Relaxed structures: amorphous SiO2/HfO2 with an oxide layer of 50% Be and 50% Ta

Each slab has the added oxide between SiO2 below and HfO2 above. Learned potentials melted, quenched and relaxed it. DFT then relaxed only its middle, for up to 12 steps.

A slab (Be4Hf24O110Si24Ta4), relaxed in r2SCAN:
166
Lattice="10.5 0 0 0 10.5 0 0 0 29" pbc="T T F"
O 4.05 3.231 5.427
O 6.595 4.036 5.5
O 1.349 4.02 5.679
O 7.47 6.649 5.69
O 6.12 1.372 5.837
O 5.039 7.69 5.845
O 3.249 5.728 5.91
Si 5.555 2.891 6.012
O 6.96 9.418 6.047
O 9.084 4.483 6.098
Si 2.902 4.169 6.16
Si 7.578 5.099 6.264
Si 6.583 7.89 6.326
O 8.576 0.774 6.518
Si 0.034 3.964 6.664
Si 3.808 7.034 6.674
Si 7.029 0.372 6.773
O 2.605 8.134 6.784
O 0.534 10.145 7.016
O 0.008 2.388 7.052
Si 9.966 0.881 7.328
O 5.448 2.96 7.618
Si 1.488 8.949 7.669
O 2.979 3.756 7.751
O 6.995 5.216 7.799
O 0.316 5.029 7.855
O 4.504 6.445 8.048
O 6.71 7.757 7.951
O 0.514 7.755 8.225
O 6.599 0.377 8.397
Si 6.077 6.374 8.518
Si 4.164 3.02 8.575
O 2.411 9.719 8.755
O 9.461 0.794 8.858
Si 0.559 6.25 8.866
O 3.743 1.508 8.983
Si 2.625 0.545 9.646
O 1.278 1.395 9.797
O 1.912 6.098 9.825
O 9.751 6.267 9.837
Si 6.34 0.317 9.966
O 4.403 3.778 9.965
O 5.131 9.711 9.968
O 6.096 6.21 10.119
Si 10.258 1.038 10.249
O 6.069 1.829 10.533
O 9.817 2.325 11.115
O 3.761 7.762 11.082
O 7.408 10.243 11.052
O 10.172 10.162 11.098
O 2.917 10.373 11.104
Si 5.083 2.956 11.21
Si 2.361 6.937 11.167
O 1.269 8.112 11.212
Si 4.17 9.325 11.192
Si 9.434 6.152 11.408
Si 6.424 5.652 11.602
O 8.01 5.519 11.719
Si 0.063 8.861 11.932
O 5.869 4.177 11.95
O 10.424 5.012 12.007
O 9.446 7.673 12.08
O 4.062 2.192 12.152
O 4.897 9.873 12.535
O 2.404 6.116 12.576
Ta 10.476 3.194 12.717
O 5.987 6.699 12.756
Be 4.472 0.961 12.991
Hf 6.99 10.237 12.983
O 0.99 1.527 13.134
O 0.566 9.326 13.423
O 5.93 1.27 13.688
O 8.993 3.042 13.7
O 1.316 4.046 13.893
Si 1.772 5.584 13.994
O 8.557 0.161 14.071
Si 5.873 7.337 14.237
O 6.913 8.625 14.333
Ta 1.698 0.356 14.389
O 3.517 0.87 14.387
O 4.391 7.922 14.423
Be 8.008 3.854 14.508
O 0.579 6.645 14.498
Be 0.509 8.277 14.66
O 6.591 3.506 15.076
O 8.524 5.101 15.244
O 2.797 5.736 15.271
O 6.031 6.223 15.435
O 1.841 8.998 15.392
Hf 5.203 1.835 15.485
O 9.668 8.284 15.518
Hf 8.351 9.784 15.804
O 1.109 1.22 15.872
Hf 3.227 7.682 15.953
O 6.574 0.689 16.221
Ta 9.76 6.31 16.212
Ta 6.671 4.824 16.606
O 0.567 5.139 16.766
Be 2.204 5.178 16.952
O 5.527 3.052 17.143
O 7.457 8.512 17.106
O 4.689 8.384 17.242
O 3.803 0.987 17.256
O 8.032 6.032 17.328
O 8.826 0.439 17.452
O 2.789 3.734 17.512
O 2.825 6.574 17.607
Hf 1.903 1.807 17.675
O 7.961 3.453 17.664
O 10.05 7.292 17.866
Si 6.121 8.737 17.92
Hf 6.998 1.639 18.04
O 5.419 5.303 18.067
O 1.208 0.091 18.549
O 0.284 2.523 18.649
O 6.069 10.209 18.597
Hf 4.313 3.664 18.924
Hf 8.453 7.257 18.962
Hf 4.199 7.021 19.091
O 6.239 7.627 19.099
Hf 4.204 0.308 19.189
Hf 9.884 0.262 19.172
Hf 9.3 3.633 19.172
O 5.575 2.013 19.397
O 3.035 1.986 19.593
O 3.51 8.922 19.636
O 8.427 1.857 19.664
O 8.56 5.411 19.747
O 8.735 9.132 19.661
O 3.421 5.316 19.769
O 4.473 0.197 21.337
O 9.722 0.198 21.33
O 4.471 3.694 21.337
O 9.72 3.695 21.332
O 4.468 7.192 21.331
O 9.718 7.193 21.325
O 1.943 0.197 21.53
O 7.19 0.193 21.527
O 1.94 3.695 21.531
O 7.189 3.692 21.53
O 1.937 7.195 21.52
O 7.188 7.194 21.52
Hf 3.057 1.946 21.821
Hf 8.306 1.944 21.814
Hf 3.054 5.446 21.815
Hf 8.304 5.444 21.809
Hf 3.054 8.944 21.812
Hf 8.304 8.943 21.807
Hf 0.468 0.193 22.918
Hf 5.719 0.191 22.922
Hf 0.465 3.694 22.92
Hf 5.718 3.693 22.922
Hf 0.465 7.194 22.912
Hf 5.717 7.191 22.915
O 1.611 1.945 23.345
O 4.42 1.947 23.301
O 6.863 1.941 23.341
O 9.669 1.946 23.292
O 1.61 5.447 23.339
O 4.418 5.447 23.292
O 6.862 5.445 23.337
O 9.667 5.449 23.288
O 1.612 8.941 23.337
O 4.42 8.942 23.287
O 6.864 8.94 23.337
O 9.669 8.945 23.282

A slab (Be4Hf24O110Si24Ta4), relaxed in r2SCAN:
166
Lattice="10.5 0 0 0 10.5 0 0 0 28" pbc="T T F"
O 5.556 5.339 5.008
O 2.915 6.08 5.035
O 3.831 10.454 5.048
O 4.749 7.971 5.129
O 6.627 9.704 5.152
O 1.243 9.675 5.283
Si 4.431 6.442 5.514
O 7.293 3.114 5.561
O 9.223 9.119 5.551
Si 5.069 9.499 5.588
O 1.045 4.351 5.669
O 0.517 7.113 5.667
Si 2.395 0.167 5.846
O 1.891 1.73 5.901
Si 1.555 5.878 5.925
O 9.864 2.401 5.972
Si 6.113 4.17 6.007
Si 0.204 8.68 6.059
Si 7.862 9.688 6.229
Si 0.844 2.901 6.405
Si 8.362 2.306 6.538
O 4.822 3.277 6.479
O 8.015 0.734 6.717
O 4.457 6.346 7.128
O 5.171 9.845 7.187
O 6.718 4.893 7.346
O 2.683 10.059 7.333
O 7.599 8.615 7.444
O 1.917 5.953 7.506
O 0.293 8.938 7.666
O 8.348 3.036 8.009
O 0.941 3.118 8.019
Si 4.509 2.993 8.059
Si 3.371 5.82 8.191
Si 4.021 10.445 8.168
O 3.85 1.557 8.258
Si 7.117 3.914 8.589
O 3.652 4.265 8.608
O 0.562 0.928 8.781
O 5.892 2.912 8.913
Si 0.284 9.892 8.948
Si 8.098 8.749 9.054
Si 0.647 2.401 9.431
O 9.228 9.862 9.355
O 8.875 7.361 9.503
O 3.907 9.563 9.528
O 3.443 6.518 9.615
O 7.351 4.924 9.808
O 1.32 9.345 10.043
O 0.89 6.324 10.171
O 7.015 9.287 10.19
O 9.795 2.83 10.261
O 1.851 2.565 10.434
Si 9.941 6.849 10.624
Si 2.788 9.186 10.681
Si 2.391 6.32 10.838
O 8.047 1.148 11.175
Si 7.722 5.165 11.363
O 9.26 5.667 11.466
O 2.668 7.768 11.515
Si 7.191 10.321 11.478
Si 8.891 2.474 11.565
Be 2.277 3.372 11.569
O 2.54 4.938 11.72
O 10.236 8.041 11.725
O 3.169 10.213 11.853
O 7.808 3.651 11.956
O 6.839 6.383 11.999
O 5.767 0.327 12.053
O 8.014 9.553 12.706
O 5.071 8.543 12.802
Si 4.506 10.097 12.8
O 9.85 2.254 12.853
O 2.906 2.74 12.869
O 4.535 5.973 12.861
Si 5.716 7.054 13.041
Ta 9.55 8.649 13.32
Ta 3.945 4.284 13.484
Be 2.735 1.395 13.761
O 5.463 3.336 13.947
O 3.909 0.399 14.072
O 9.138 7.133 14.246
O 0.33 9.443 14.354
O 6.313 7.084 14.499
O 1.411 1.436 14.595
Ta 10.306 2.392 14.746
O 0.002 4.246 14.85
O 7.694 4.389 14.886
O 3.294 4.697 15.083
O 8.52 1.594 15.158
Ta 6.691 2.813 15.464
Hf 9.111 5.569 15.465
Be 0.927 9.764 15.775
Be 6.243 6.673 15.9
O 5.536 1.471 16.123
O 2.288 9.697 16.608
O 5.637 3.903 16.724
O 7.597 6.567 16.707
O 0.006 2.287 16.766
O 5.038 6.53 16.882
O 10.164 6.564 16.923
O 10.268 9.769 16.883
O 2.926 2.754 16.985
O 2.461 6.351 17.04
O 7.731 9.815 17.032
Hf 3.74 0.892 17.09
O 7.825 2.85 17.12
O 4.843 9.601 17.071
Hf 3.653 4.648 17.163
Hf 8.801 1.069 17.348
Hf 3.557 8.033 17.431
Hf 8.817 8.138 17.461
Hf 1.092 2.804 18.472
Hf 0.941 6.166 18.511
Hf 6.238 9.88 18.524
O 2.156 0.962 18.588
Hf 6.4 3.058 18.58
O 2.197 4.507 18.631
Hf 6.307 6.265 18.607
Hf 1.009 9.833 18.577
O 4.81 1.087 18.825
O 7.348 1.107 18.798
O 2.087 8.128 18.792
O 7.349 8.057 18.823
O 10.278 4.497 18.933
O 10.088 1.013 18.971
O 4.817 4.637 18.951
O 7.394 4.688 18.962
O 4.796 7.988 19.031
O 10.057 8.123 19.008
O 0.724 2.816 20.638
O 5.974 2.816 20.636
O 0.725 6.317 20.64
O 5.975 6.318 20.638
O 0.728 9.811 20.643
O 5.976 9.814 20.639
O 3.447 2.824 20.832
O 8.697 2.815 20.83
O 3.446 6.327 20.834
O 8.698 6.319 20.834
O 3.447 9.822 20.833
O 8.699 9.816 20.833
Hf 4.562 1.072 21.119
Hf 9.813 1.067 21.121
Hf 4.562 4.575 21.12
Hf 9.812 4.568 21.121
Hf 4.565 8.073 21.122
Hf 9.816 8.068 21.125
Hf 1.977 2.823 22.222
Hf 7.225 2.816 22.22
Hf 1.977 6.323 22.226
Hf 7.228 6.317 22.223
Hf 1.98 9.82 22.227
Hf 7.228 9.816 22.223
O 0.681 1.072 22.595
O 3.123 1.074 22.644
O 5.93 1.071 22.594
O 8.372 1.066 22.645
O 0.681 4.573 22.596
O 3.123 4.574 22.646
O 5.931 4.571 22.594
O 8.372 4.565 22.644
O 0.686 8.067 22.601
O 5.935 8.068 22.596
O 3.129 8.075 22.653
O 8.377 8.068 22.651

A slab (Be4Hf24O110Si24Ta4), relaxed in r2SCAN:
166
Lattice="10.5 0 0 0 10.5 0 0 0 28" pbc="T T F"
O 7.792 6.409 5.099
O 9.318 0.576 5.212
O 5.131 6.697 5.207
O 0.735 9.336 5.236
O 4.4 3.028 5.289
O 6.5 4.325 5.252
O 9.634 3.344 5.382
O 7.236 1.981 5.537
O 1.735 3.892 5.474
O 2.828 7.731 5.496
O 10.344 5.91 5.59
Si 6.416 5.857 5.673
Si 8.843 1.992 5.872
Si 5.953 2.95 5.853
O 9.013 8.357 5.852
Si 9.833 9.723 5.948
Si 0.259 4.372 5.993
Si 9.035 6.769 6.054
Si 2.049 9.017 6.093
Si 3.193 3.701 6.202
O 2.794 10.474 6.201
Si 3.943 6.858 6.309
O 3.531 5.275 6.683
O 3.059 2.506 7.324
O 6.294 5.914 7.302
O 9.304 1.963 7.441
O 5.747 2.725 7.442
O 4.352 7.884 7.545
O 9.842 10.011 7.549
Si 2.815 0.906 7.554
O 0.318 4.396 7.62
O 8.743 6.346 7.627
O 1.593 8.544 7.576
O 1.346 0.961 8.245
Si 10.226 0.905 8.275
O 3.918 0.04 8.439
Si 7.461 5.685 8.405
O 7.516 4.09 8.722
Si 4.36 8.976 8.728
Si 6.558 2.769 8.823
O 7.128 1.304 9.086
O 1.477 6.394 9.079
Si 1.687 8.009 9.12
Si 0.643 4.97 9.177
O 5.876 9.235 9.167
Be 6.3 0.143 9.516
O 7.04 6.569 9.689
O 3.17 8.394 9.708
O 9.761 0.655 9.778
O 5.421 3.006 9.982
O 9.819 5.319 10.033
O 0.607 8.824 10.054
O 1.521 3.899 10.168
O 8.533 8.766 10.253
Si 9.831 9.71 10.515
Si 7.464 7.677 10.751
O 5.574 0.519 11.061
O 3.258 2.064 11.147
Si 4.88 2.092 11.176
Be 9.799 6.149 11.28
Si 1.848 2.925 11.457
O 6.25 8.381 11.532
O 0.506 2.05 11.784
O 8.294 6.726 11.885
O 9.696 10.291 12.035
O 8.319 2.318 12.186
O 0.303 6.777 12.174
Si 5.707 9.751 12.166
Si 9.686 1.388 12.485
O 5.588 2.643 12.534
O 4.186 9.569 12.642
Si 7.104 3.076 13.024
O 2.234 3.463 12.967
O 7.164 4.723 13.018
Si 7.776 6.176 13.399
O 6.709 10.115 13.402
Hf 0.243 7.177 14.023
O 6.942 7.412 13.988
O 1.473 8.977 13.981
O 9.75 1.273 14.101
O 3.038 1.069 14.162
Ta 3.261 9.71 14.287
O 4.168 4.497 14.417
O 9.048 5.999 14.428
O 4.172 7.425 14.383
O 1.654 5.864 14.547
O 7.201 2.642 14.555
Ta 3.006 2.935 14.67
O 9.161 8.878 14.775
Ta 7.286 9.155 14.988
Ta 3.346 5.999 15.215
O 4.873 9.559 15.382
Hf 8.706 2.029 15.692
Be 4.974 8.037 15.736
Hf 0.374 9.733 15.783
O 1.704 3.346 15.856
O 9.484 3.805 15.866
Be 8.764 5.213 16.111
O 0.588 7.688 16.109
O 2.44 9.827 16.142
O 7.559 0.128 16.211
O 4.223 2.525 16.305
O 6.5 8.024 16.4
O 10.468 1.145 16.537
O 7.223 5.376 16.678
O 3.766 7.483 16.747
O 3.874 5.003 16.846
Hf 5.742 4.023 17.114
O 7.225 2.552 17.184
O 9.709 5.704 17.323
Hf 0.394 4.018 17.443
O 0.072 9.409 17.725
Hf 3.498 9.37 17.846
Hf 0.174 7.322 18.039
O 4.921 0.293 18.142
O 1.619 5.669 18.124
Hf 6.927 6.964 18.123
Hf 3.504 1.935 18.181
Hf 6.877 0.968 18.251
Hf 3.547 6.299 18.421
O 2.233 0.369 18.453
Hf 10.492 0.803 18.521
O 9.656 2.866 18.492
O 5.518 5.496 18.574
O 1.897 3.015 18.694
O 8.711 7.778 18.68
O 5.193 8.102 18.749
O 8.614 0.3 18.769
O 5.273 2.859 18.759
O 2.169 8.085 18.755
O 0.122 1.675 20.389
O 3.619 1.677 20.389
O 7.12 1.677 20.391
O 0.122 6.927 20.381
O 3.622 6.928 20.381
O 7.123 6.928 20.383
O 0.122 4.202 20.579
O 3.619 4.202 20.576
O 7.12 4.204 20.579
O 0.121 9.454 20.579
O 3.626 9.456 20.578
O 7.125 9.457 20.575
Hf 1.87 3.085 20.871
Hf 5.369 3.088 20.869
Hf 8.87 3.088 20.87
Hf 1.874 8.339 20.862
Hf 5.375 8.339 20.862
Hf 8.872 8.339 20.865
Hf 0.122 0.422 21.973
Hf 3.624 0.423 21.972
Hf 7.123 0.423 21.972
Hf 0.123 5.675 21.966
Hf 3.621 5.675 21.965
Hf 7.122 5.676 21.966
O 1.869 1.716 22.347
O 5.367 1.72 22.345
O 8.873 1.718 22.345
O 1.87 6.968 22.334
O 5.372 6.971 22.336
O 8.874 6.969 22.338
O 1.872 4.526 22.396
O 5.369 4.53 22.391
O 8.87 4.528 22.394
O 1.874 9.773 22.392
O 5.377 9.776 22.394
O 8.87 9.774 22.397

A slab (Be4Hf24O110Si24Ta4), relaxed in r2SCAN:
166
Lattice="10.5 0 0 0 10.5 0 0 0 29" pbc="T T F"
O 3.676 7.601 5.444
O 3.082 10.198 5.578
O 2.122 2.226 5.741
O 2.661 4.949 5.734
O 5.307 5.463 5.659
O 0.123 4.007 5.936
Si 3.829 6.07 6.041
O 5.762 9.239 5.951
Si 4.127 9.036 6.123
O 0.396 0.261 6.169
O 7.866 4.524 6.193
O 7.292 7.121 6.184
O 8.358 9.813 6.248
Si 1.979 0.696 6.316
O 8.884 2.026 6.294
Si 1.704 3.715 6.297
Si 6.698 5.622 6.54
Si 9.169 3.607 6.618
Si 7.172 8.71 6.617
Si 9.377 0.523 6.746
O 3.804 6.419 7.624
O 4.008 9.13 7.74
O 2.336 0.606 7.911
O 1.901 3.538 7.9
O 6.119 5.39 8.092
O 9.402 3.874 8.203
O 7.287 8.563 8.251
O 9.405 0.626 8.373
O 8.967 6.445 8.487
Si 3.455 10.267 8.735
Si 4.685 5.792 8.815
Si 9.754 5.168 9.108
O 0.86 5.498 9.16
Si 8.414 7.812 9.161
O 4.608 0.813 9.258
Si 2.043 4.322 9.297
O 3.631 4.681 9.439
O 9.669 8.779 9.362
Si 9.671 10.345 9.75
O 4.86 6.817 10.044
O 2.866 9.5 10.024
O 7.636 7.611 10.543
O 0.552 0.023 10.566
O 1.752 3.358 10.605
O 9.212 5.071 10.621
O 8.44 0.327 10.673
Si 4.936 1.31 10.75
O 5.52 2.824 10.9
Si 1.637 9.379 11.076
O 1.084 7.915 11.27
O 3.457 1.376 11.416
O 5.98 0.379 11.57
Si 4.681 6.613 11.667
Si 2.522 2.633 11.842
Si 7.537 0.19 11.984
O 5.526 5.23 11.963
Be 1.59 6.706 12.051
Si 7.336 7.771 12.114
Si 5.154 3.718 12.218
Si 9.366 5.532 12.167
O 3.178 6.579 12.21
O 5.737 7.657 12.372
O 3.566 3.631 12.569
O 0.384 5.762 12.598
O 2.115 9.883 12.571
O 7.75 9.247 12.669
O 8.371 6.702 12.761
O 8.565 4.238 12.853
O 1.559 1.986 12.989
O 8.084 1.298 13.066
O 5.983 3.091 13.498
Si 1.656 0.487 13.612
Ta 8.02 2.916 13.996
O 0.146 0.149 14.172
O 2.68 0.382 14.94
O 5.397 0.022 14.995
O 4.693 4.646 15.034
Be 5.423 3.232 15.071
O 9.499 3.32 15.095
O 1.614 5.282 15.143
Be 4.202 0.9 15.277
O 7.03 8.357 15.532
O 6.952 2.962 15.66
O 8.002 0.218 15.771
Ta 3.358 5.579 15.771
Si 6.555 9.866 15.845
Hf 10.244 5.153 15.883
Ta 9.907 10.364 15.876
O 4.425 2.266 15.982
O 9.82 7.13 16.02
O 4.074 7.284 16.07
Be 2.325 9.931 16.15
O 0.979 9.199 16.287
O 8.101 5.258 16.562
O 0.156 1.29 16.727
Hf 7.915 7.186 16.857
O 5.939 9.701 17.431
O 3.164 9.922 17.436
Hf 7.674 3.295 17.512
O 3.203 4.692 17.45
O 9.333 9.33 17.524
O 9.749 3.83 17.647
O 0.653 5.706 17.645
O 5.853 4.269 17.695
Hf 4.359 2.837 17.949
Hf 0.445 7.811 17.868
Hf 4.367 8.093 17.911
O 2.311 2.09 17.987
O 2.427 7.425 18.048
O 6.248 7.05 18.093
O 6.341 1.884 18.246
Ta 0.465 2.454 18.34
O 9.002 1.734 18.626
O 9.014 7.082 18.619
Hf 2.593 0.247 19.202
Hf 5.953 0.183 19.219
Hf 2.437 5.686 19.222
Hf 5.846 5.447 19.282
Hf 9.734 5.369 19.261
Hf 9.487 10.398 19.265
O 4.233 1.367 19.424
O 7.791 4.419 19.526
O 4.224 6.664 19.469
O 0.756 9.258 19.471
O 0.713 1.169 19.691
O 0.862 3.92 19.655
O 4.244 4.1 19.724
O 4.312 9.362 19.662
O 7.69 9.67 19.747
O 0.753 6.601 19.866
O 2.526 5.233 21.363
O 6.028 5.236 21.365
O 9.517 5.234 21.367
O 2.524 10.481 21.359
O 6.024 10.484 21.353
O 9.515 10.483 21.355
O 2.528 2.704 21.552
O 6.025 2.707 21.557
O 9.523 2.708 21.555
O 2.527 7.954 21.555
O 6.03 7.953 21.558
O 9.526 7.954 21.555
Hf 0.777 3.821 21.844
Hf 4.277 3.82 21.846
Hf 7.774 3.824 21.849
Hf 0.776 9.069 21.84
Hf 4.279 9.068 21.838
Hf 7.776 9.07 21.839
Hf 2.526 1.231 22.942
Hf 6.025 1.23 22.942
Hf 9.522 1.233 22.941
Hf 2.527 6.484 22.947
Hf 6.028 6.483 22.951
Hf 9.526 6.484 22.951
O 0.777 5.187 23.318
O 4.277 5.186 23.32
O 7.774 5.187 23.329
O 0.769 10.436 23.311
O 4.278 10.434 23.312
O 7.771 10.437 23.313
O 0.777 2.377 23.364
O 4.274 2.376 23.371
O 7.774 2.379 23.371
O 0.777 7.63 23.369
O 4.277 7.628 23.369
O 7.779 7.632 23.373

A slab (Be4Hf24O110Si24Ta4), relaxed in r2SCAN:
166
Lattice="10.5 0 0 0 10.5 0 0 0 29" pbc="T T F"
O 2.317 4.683 5.314
O 4.77 3.497 5.507
O 10.159 4.002 5.476
O 4.715 6.122 5.584
O 7.372 3.883 5.866
Si 3.841 4.795 5.906
O 1.594 2.268 6.087
Si 1.159 3.825 6.102
O 6.919 7.622 6.118
O 6.469 1.469 6.339
Si 6.066 3.047 6.39
Si 8.874 3.632 6.428
O 2.811 0.039 6.46
O 8.157 9.908 6.46
Si 5.41 7.195 6.594
O 8.982 2.022 6.721
O 4.389 8.449 6.662
O 9.612 7.793 6.874
Si 7.846 0.887 7.017
Si 8.081 8.376 7.002
Si 2.26 1.358 7.236
Si 3.17 9.232 7.353
O 3.602 4.779 7.505
O 1.856 8.238 7.52
O 1.033 4.197 7.689
O 8.996 4.578 7.75
O 3.384 2.216 8.049
O 5.712 3.369 7.962
Si 0.318 7.854 7.995
O 5.585 6.609 8.109
O 1.217 0.791 8.339
Si 4.162 3.597 8.447
O 7.768 0.681 8.602
Si 10.361 4.846 8.603
O 7.567 8.204 8.561
O 3.718 9.927 8.729
O 0.245 6.421 8.769
O 10.392 9.069 8.972
Si 6.659 6.981 9.262
Si 0.544 10.456 9.527
O 8.159 2.934 9.69
O 7.271 5.531 9.753
Si 8.354 1.356 9.939
O 3.869 3.903 9.984
O 10.415 4.305 10.124
O 9.89 0.862 10.191
Si 3.506 10.442 10.263
Si 7.392 4.095 10.543
O 5.944 7.646 10.541
O 4.159 1.385 10.604
O 1.814 10.165 10.563
Si 4.493 2.922 11.141
O 6.051 3.386 11.066
O 7.559 0.903 11.252
O 3.955 9.36 11.334
Si 9.961 4.628 11.662
Be 2.686 8.697 11.684
O 8.366 4.339 11.813
O 10.145 6.216 11.947
Si 6.256 7.937 12.103
O 7.744 7.32 12.318
O 2.466 7.529 12.539
O 6.367 9.482 12.499
O 3.936 3.166 12.583
Si 7.065 0.389 12.679
O 0.255 3.717 12.721
O 10.024 8.729 12.704
Si 9.274 7.239 12.835
O 5.119 7.305 13.062
O 6.055 1.433 13.356
Si 3.585 7.078 13.585
O 8.284 0.244 13.748
O 0.596 1.034 13.783
Be 3.521 3.969 13.792
Ta 9.984 10.082 14.021
O 3.639 5.528 14.081
O 9.238 6.858 14.384
Ta 0.621 2.945 14.466
O 2.381 3.238 14.54
O 8.882 2.988 14.888
Ta 5.233 1.959 14.969
O 3.244 7.816 15.011
O 4.907 3.79 15.1
Be 4.646 5.274 15.294
O 3.87 0.821 15.387
O 0.267 4.658 15.517
O 10.087 9.243 15.633
O 7.364 8.746 16.093
Hf 8.951 7.556 16.2
O 0.497 2.106 16.294
Ta 9.149 4.059 16.309
O 6.329 1.694 16.379
O 5.002 6.353 16.36
O 7.981 5.562 16.494
Si 3.92 7.616 16.469
Be 3.639 10.483 16.644
O 4.403 9.114 16.862
O 10.434 7.038 17.632
O 2.903 7.072 17.691
O 2.796 0.73 17.778
O 8.23 3.297 17.898
Hf 6.744 9.23 17.889
Hf 1.42 2.298 18.008
O 2.614 3.978 18.011
O 0.053 4.086 17.967
O 8.026 0.376 18.057
O 5.664 3.942 18.106
O 7.98 7.487 18.137
Hf 1.274 5.688 18.294
Hf 6.499 5.83 18.298
Hf 6.602 2.04 18.415
O 5.5 0.195 18.594
O 5.573 7.699 18.671
O 10.418 1.943 19.349
Hf 4.054 3.918 19.508
O 10.398 9.186 19.488
Hf 9.227 0.265 19.624
Hf 3.795 0.55 19.573
Hf 9.263 3.825 19.591
Hf 3.841 7.354 19.592
Hf 9.39 7.495 19.563
O 5.081 2.222 19.824
O 7.824 5.435 19.827
O 5.053 5.651 19.796
O 10.428 5.694 19.857
O 2.561 2.19 19.989
O 2.533 5.76 19.975
O 3.036 9.174 20.002
O 7.831 9.152 20.049
O 7.889 2.165 20.09
O 3.772 0.404 21.678
O 9.023 0.397 21.686
O 3.77 3.905 21.683
O 9.02 3.902 21.686
O 3.765 7.413 21.681
O 9.017 7.402 21.685
O 1.246 0.405 21.873
O 6.497 0.403 21.879
O 1.244 3.906 21.875
O 6.497 3.904 21.88
O 1.241 7.406 21.874
O 6.492 7.404 21.877
Hf 2.362 2.155 22.164
Hf 7.612 2.153 22.172
Hf 2.358 5.657 22.165
Hf 7.609 5.656 22.171
Hf 2.361 9.155 22.163
Hf 7.61 9.153 22.17
Hf 5.025 0.402 23.264
Hf 10.28 0.401 23.266
Hf 5.025 3.903 23.267
Hf 10.277 3.902 23.267
Hf 5.022 7.405 23.265
Hf 10.275 7.404 23.267
O 3.733 2.156 23.636
O 8.986 2.155 23.642
O 3.73 5.659 23.636
O 8.983 5.656 23.64
O 3.732 9.16 23.636
O 8.983 9.153 23.643
O 0.926 2.152 23.687
O 6.173 2.153 23.693
O 0.923 5.654 23.69
O 6.17 5.654 23.693
O 0.925 9.154 23.69
O 6.173 9.152 23.692
